Relaxed structures from a DFT study of these cases:
- Ti on Ni's site in NiSi (Pnma)
- Ti on Si's site in NiSi (Pnma)

They can include metastable forms and reference structures, such as a clean host or a free molecule. Learned potentials proposed many of the starting structures, and made any amorphous part.

A periodic cell (Ni95Si96Ti), relaxed in r2SCAN:
192
Lattice="-10.2237 10.0283 0 10.2237 10.0283 0 0 -10.0283 -11.1466" pbc="T T T"
Si 0.911 -5.84 -10.676
Si -4.2 -2.507 -10.682
Si 0.92 -2.507 -10.7
Si -9.302 0.832 -10.681
Si -4.206 0.841 -10.685
Si 0.911 0.825 -10.676
Si 6.035 0.831 -10.666
Si -4.188 4.183 -10.666
Si 0.922 4.182 -10.681
Si 6.018 4.173 -10.685
Si 0.912 7.521 -10.681
Si 6.007 -2.507 -10.641
Ni -2.601 -4.18 -10.091
Ni 2.499 -4.181 -10.064
Ni -7.702 -0.838 -10.094
Ni -2.601 -0.834 -10.091
Ni 2.499 -0.834 -10.064
Ni 7.627 -0.839 -10.084
Ni -7.705 2.513 -10.097
Ni -2.588 2.49 -10.091
Ni 2.519 2.501 -10.097
Ni 7.635 2.524 -10.091
Ni -2.597 5.853 -10.084
Ni 2.522 5.853 -10.094
Ni -0.038 -7.523 -9.414
Ni -0.038 -4.165 -9.41
Ni -5.151 -0.833 -9.415
Ni -0.038 -0.849 -9.41
Ni 5.066 -0.815 -9.35
Ni -5.15 2.508 -9.418
Ni -0.038 2.508 -9.414
Ni 5.073 2.507 -9.418
Ni -5.157 5.829 -9.35
Ni -0.04 5.848 -9.413
Ni 5.073 5.847 -9.415
Ni -0.04 9.194 -9.413
Si -1.634 -5.843 -8.825
Si -1.647 -2.507 -8.817
Si 3.472 -2.507 -8.808
Si -6.761 0.84 -8.834
Si -1.634 0.829 -8.825
Si 3.467 0.845 -8.809
Si 8.58 0.837 -8.828
Si -6.756 4.169 -8.809
Si -1.644 4.177 -8.828
Si 3.463 4.174 -8.834
Si -1.644 7.521 -8.823
Si 3.475 7.521 -8.82
Si 1.635 -4.176 -7.879
Si -3.473 -0.837 -7.891
Si 1.635 -0.838 -7.879
Si -8.58 2.509 -7.901
Si -3.466 2.509 -7.907
Si 1.644 2.505 -7.901
Si 6.757 2.505 -7.907
Si -3.464 5.847 -7.879
Si 1.641 5.854 -7.898
Si 6.75 5.851 -7.891
Si -3.464 9.195 -7.879
Si 1.641 9.189 -7.898
Ni 0.043 -5.858 -7.308
Ni 0.037 -2.507 -7.3
Ni 0.043 0.843 -7.308
Ni 5.15 0.844 -7.294
Ni -5.072 0.85 -7.339
Ni -5.073 4.17 -7.294
Ni 0.037 4.178 -7.316
Ni 5.152 4.164 -7.339
Ni -5.075 7.521 -7.289
Ni 0.037 7.521 -7.309
Ni 5.148 7.521 -7.29
Ni 0.037 10.865 -7.316
Ni -2.525 -2.507 -6.612
Ni 2.596 -2.507 -6.615
Ni -2.504 0.843 -6.638
Ni 2.593 0.835 -6.619
Ni -7.631 4.179 -6.619
Ni -2.518 4.171 -6.626
Ni 2.587 4.176 -6.64
Ni 7.72 4.172 -6.638
Ni -2.519 7.521 -6.623
Ni 2.598 7.521 -6.624
Ni -2.518 10.872 -6.626
Ni 2.587 10.867 -6.64
Si 4.202 5.824 -6.052
Si 4.202 9.219 -6.052
Si -0.9 -4.185 -6.046
Si -0.9 -0.83 -6.046
Si 4.2 -0.833 -6.031
Si -6.036 2.502 -6.044
Si -0.913 2.511 -6.04
Si 4.188 2.512 -6.044
Si -6.024 5.847 -6.031
Si -0.923 5.847 -6.045
Si -0.923 9.196 -6.045
Si -0.913 12.532 -6.04
Si -4.194 0.864 -5.158
Si 6.03 4.15 -5.158
Si 0.919 -2.507 -5.1
Si 0.916 0.84 -5.108
Si -4.203 4.169 -5.105
Si 0.899 4.17 -5.127
Si -4.201 7.521 -5.102
Si 0.905 7.521 -5.118
Si 6.016 7.521 -5.072
Si -4.203 10.874 -5.105
Si 0.899 10.872 -5.127
Si 0.916 14.202 -5.108
Ni 2.481 5.813 -4.568
Ni 2.481 9.229 -4.568
Ni -2.576 -0.815 -4.545
Ni 2.522 -0.832 -4.514
Ni -2.592 2.516 -4.521
Ni 2.516 2.512 -4.513
Ni -7.702 5.846 -4.514
Ni -2.602 5.847 -4.52
Ni 7.648 5.829 -4.545
Ni -2.602 9.195 -4.52
Ni -2.592 12.526 -4.521
Ni 2.516 12.53 -4.513
Ni -0.059 5.849 -3.851
Ni 5.084 5.779 -3.899
Ni -0.059 9.193 -3.851
Ni 5.084 9.264 -3.899
Ni -0.028 -0.829 -3.841
Ni -5.155 2.486 -3.84
Ni -0.033 2.517 -3.839
Ni 5.069 2.529 -3.84
Ni -5.151 5.848 -3.834
Ni -5.151 9.195 -3.834
Ni -0.033 12.526 -3.839
Ni -0.028 15.872 -3.841
Si 3.362 7.521 -3.383
Si 3.475 0.844 -3.251
Si -1.609 0.866 -3.256
Si -6.749 4.17 -3.251
Si -1.648 7.521 -3.25
Si 8.582 7.521 -3.282
Si -1.609 14.177 -3.256
Si -1.646 4.182 -3.247
Si 3.461 4.194 -3.238
Si -6.754 7.521 -3.246
Si 3.461 10.849 -3.238
Si -1.646 10.861 -3.247
Si 6.885 5.69 -2.375
Si 6.885 9.353 -2.375
Si -3.497 2.501 -2.32
Si 1.645 2.52 -2.317
Si -3.472 5.846 -2.318
Si 1.634 5.832 -2.348
Si -8.58 9.194 -2.314
Si -3.472 9.197 -2.318
Si 1.634 9.21 -2.348
Si -3.497 12.541 -2.32
Si 1.645 12.523 -2.317
Si 1.643 15.877 -2.314
Ti 5.272 7.521 -1.91
Ni 0.062 0.843 -1.728
Ni -5.077 4.174 -1.73
Ni 0.035 4.191 -1.734
Ni 5.15 4.278 -1.714
Ni -5.072 7.521 -1.731
Ni 0.045 7.521 -1.741
Ni 5.15 10.765 -1.714
Ni -5.077 10.868 -1.73
Ni 0.035 10.851 -1.734
Ni 0.062 14.199 -1.728
Ni 0.023 17.55 -1.734
Ni -2.523 4.167 -1.052
Ni -7.631 7.521 -1.05
Ni -2.519 7.521 -1.054
Ni 2.576 7.521 -1.115
Ni 7.713 7.521 -1.105
Ni -7.619 10.878 -1.053
Ni -2.523 10.875 -1.052
Ni 2.605 14.193 -1.053
Ni 2.589 4.185 -1.041
Ni 2.589 10.857 -1.041
Ni 7.742 10.941 -1.022
Ni -2.481 14.13 -1.022
Si -0.886 2.526 -0.453
Si -6.027 5.85 -0.466
Si -0.923 5.853 -0.462
Si -6.027 9.192 -0.466
Si -0.923 9.189 -0.462
Si 9.303 9.198 -0.463
Si -0.886 12.517 -0.453
Si 4.208 12.495 -0.477
Si -6.015 12.575 -0.477
Si -0.921 15.873 -0.463
Si 4.184 5.884 -0.382
Si 4.184 9.159 -0.382

A periodic cell (Ni96Si95Ti), relaxed in r2SCAN:
192
Lattice="-10.2237 10.0283 0 10.2237 10.0283 0 0 -10.0283 -11.1466" pbc="T T T"
Si 0.905 -5.851 -10.673
Si -4.2 -2.507 -10.672
Si 0.92 -2.507 -10.69
Si 6.029 -2.507 -10.729
Si -9.308 0.823 -10.675
Si -4.19 0.835 -10.667
Si 0.905 0.836 -10.673
Si 6.022 0.841 -10.69
Si -4.202 4.173 -10.69
Si 0.916 4.191 -10.675
Si 6.034 4.179 -10.667
Si 0.905 7.521 -10.709
Ni -2.596 -4.167 -10.071
Ni 2.524 -4.175 -10.108
Ni -7.703 -0.853 -10.089
Ni -2.596 -0.847 -10.071
Ni 2.524 -0.839 -10.108
Ni 7.625 -0.842 -10.104
Ni -7.717 2.504 -10.089
Ni -2.592 2.512 -10.096
Ni 2.507 2.51 -10.089
Ni 7.632 2.502 -10.096
Ni -2.599 5.856 -10.104
Ni 2.521 5.867 -10.089
Ni -0.04 -7.531 -9.414
Ni -0.039 -4.174 -9.412
Ni -5.143 -0.835 -9.394
Ni -0.039 -0.84 -9.412
Ni 5.076 -0.846 -9.438
Ni -5.153 2.514 -9.411
Ni -0.04 2.517 -9.414
Ni 5.07 2.5 -9.411
Ni 5.081 5.849 -9.394
Ni -5.148 5.86 -9.438
Ni -0.037 5.865 -9.417
Ni -0.037 9.178 -9.417
Si -1.64 -5.85 -8.83
Si -1.642 -2.507 -8.798
Si 3.475 -2.507 -8.834
Si -6.758 0.835 -8.83
Si -1.64 0.836 -8.83
Si 3.471 0.83 -8.834
Si 8.586 0.824 -8.83
Si -6.752 4.184 -8.834
Si -1.637 4.19 -8.83
Si 3.465 4.18 -8.83
Si -1.646 7.521 -8.824
Si 3.489 7.521 -8.799
Si 1.648 -4.176 -7.91
Si 1.648 -0.838 -7.91
Si -8.581 2.502 -7.897
Si -3.46 2.524 -7.91
Si 1.643 2.513 -7.897
Si 6.763 2.49 -7.91
Si -3.474 5.853 -7.907
Si 1.649 5.866 -7.894
Si -3.474 9.189 -7.907
Si 1.649 9.177 -7.894
Si -3.484 -0.846 -7.841
Si 6.74 5.86 -7.841
Ni 0.046 -5.86 -7.318
Ni 0.055 -2.507 -7.31
Ni 0.046 0.846 -7.318
Ni 5.15 0.831 -7.312
Ni -5.072 0.885 -7.33
Ni 5.152 4.129 -7.33
Ni -5.074 4.183 -7.312
Ni 0.044 4.196 -7.31
Ni -5.072 7.521 -7.312
Ni 0.035 7.521 -7.306
Ni 0.044 10.846 -7.31
Ni 5.161 7.521 -7.249
Ni -2.498 -2.507 -6.577
Ni 2.598 -2.507 -6.633
Ni 2.593 0.826 -6.636
Ni -2.497 0.861 -6.645
Ni -7.631 4.188 -6.636
Ni -2.517 4.186 -6.63
Ni 2.597 4.183 -6.63
Ni 7.727 4.153 -6.645
Ni -2.522 7.521 -6.629
Ni 2.619 7.521 -6.61
Ni -2.517 10.857 -6.63
Ni 2.597 10.859 -6.63
Si -0.888 -4.185 -6.054
Si -0.888 -0.83 -6.054
Si 4.2 -0.835 -6.038
Si -6.04 2.524 -6.039
Si -0.9 2.524 -6.041
Si 4.184 2.491 -6.039
Si -6.024 5.85 -6.038
Si 4.208 5.805 -6.041
Si -0.914 5.858 -6.031
Si -0.914 9.184 -6.031
Si 4.208 9.238 -6.041
Si -0.9 12.519 -6.041
Si -4.187 0.851 -5.159
Si 6.036 4.163 -5.159
Si 0.927 -2.507 -5.108
Si 0.91 0.837 -5.117
Si -4.198 4.171 -5.108
Si 0.915 4.18 -5.112
Si -4.199 7.521 -5.111
Si 0.927 7.521 -5.104
Si -4.198 10.871 -5.108
Si 0.915 10.862 -5.112
Si 0.91 14.206 -5.117
Ti 5.963 7.521 -4.816
Ni -2.544 -0.732 -4.552
Ni 7.68 5.746 -4.552
Ni 2.521 -0.832 -4.52
Ni -2.588 2.509 -4.524
Ni 2.504 2.475 -4.524
Ni -7.703 5.846 -4.52
Ni -2.598 5.848 -4.517
Ni 2.503 5.826 -4.515
Ni -2.598 9.195 -4.517
Ni 2.503 9.216 -4.515
Ni -2.588 12.534 -4.524
Ni 2.504 12.567 -4.524
Ni -0.021 -0.83 -3.851
Ni -0.021 15.872 -3.851
Ni -5.149 2.484 -3.844
Ni -0.035 2.516 -3.839
Ni 5.074 2.53 -3.844
Ni 4.987 5.633 -3.799
Ni -5.148 5.847 -3.84
Ni -0.047 5.85 -3.837
Ni -5.148 9.195 -3.84
Ni -0.047 9.192 -3.837
Ni 4.987 9.409 -3.799
Ni -0.035 12.526 -3.839
Si 8.542 7.521 -3.356
Si -6.745 7.521 -3.25
Si 3.469 7.521 -3.281
Si 3.479 0.833 -3.242
Si -1.615 0.863 -3.234
Si 3.395 4.111 -3.209
Si -6.744 4.181 -3.242
Si -1.641 4.179 -3.246
Si -1.646 7.521 -3.25
Si -1.641 10.863 -3.246
Si 3.395 10.932 -3.209
Si -1.615 14.18 -3.234
Si 6.739 5.829 -2.381
Si 6.739 9.214 -2.381
Si -3.461 2.508 -2.321
Si 1.63 2.491 -2.306
Si -3.473 5.848 -2.32
Si 1.64 5.853 -2.323
Si -8.583 9.181 -2.326
Si -3.473 9.195 -2.32
Si 1.64 9.189 -2.323
Si -3.461 12.534 -2.321
Si 1.63 12.552 -2.306
Si 1.641 15.89 -2.326
Ni 5.172 7.521 -1.816
Ni 0.003 17.55 -1.768
Ni 0.048 0.829 -1.724
Ni 5.137 4.128 -1.71
Ni -5.07 4.171 -1.724
Ni 0.036 4.183 -1.724
Ni -5.065 7.521 -1.727
Ni 0.033 7.521 -1.733
Ni -5.07 10.872 -1.724
Ni 0.036 10.86 -1.724
Ni 5.137 10.915 -1.71
Ni 0.048 14.214 -1.724
Ni -7.625 7.521 -1.056
Ni 2.607 7.521 -1.068
Ni 7.697 7.521 -1.106
Ni 7.708 10.85 -1.059
Ni -2.516 14.22 -1.059
Ni -2.518 4.185 -1.048
Ni 2.583 4.173 -1.037
Ni -2.521 7.521 -1.049
Ni -7.63 10.844 -1.046
Ni -2.518 10.857 -1.048
Ni 2.583 10.87 -1.037
Ni 2.594 14.227 -1.046
Si -0.917 2.502 -0.466
Si 4.205 5.849 -0.495
Si -6.017 5.852 -0.453
Si -0.92 5.855 -0.453
Si -6.017 9.191 -0.453
Si -0.92 9.187 -0.453
Si 4.205 9.194 -0.495
Si 9.304 9.18 -0.473
Si -0.917 12.54 -0.466
Si -0.92 15.891 -0.473
Si -6.036 12.518 -0.441
Si 4.188 12.552 -0.441
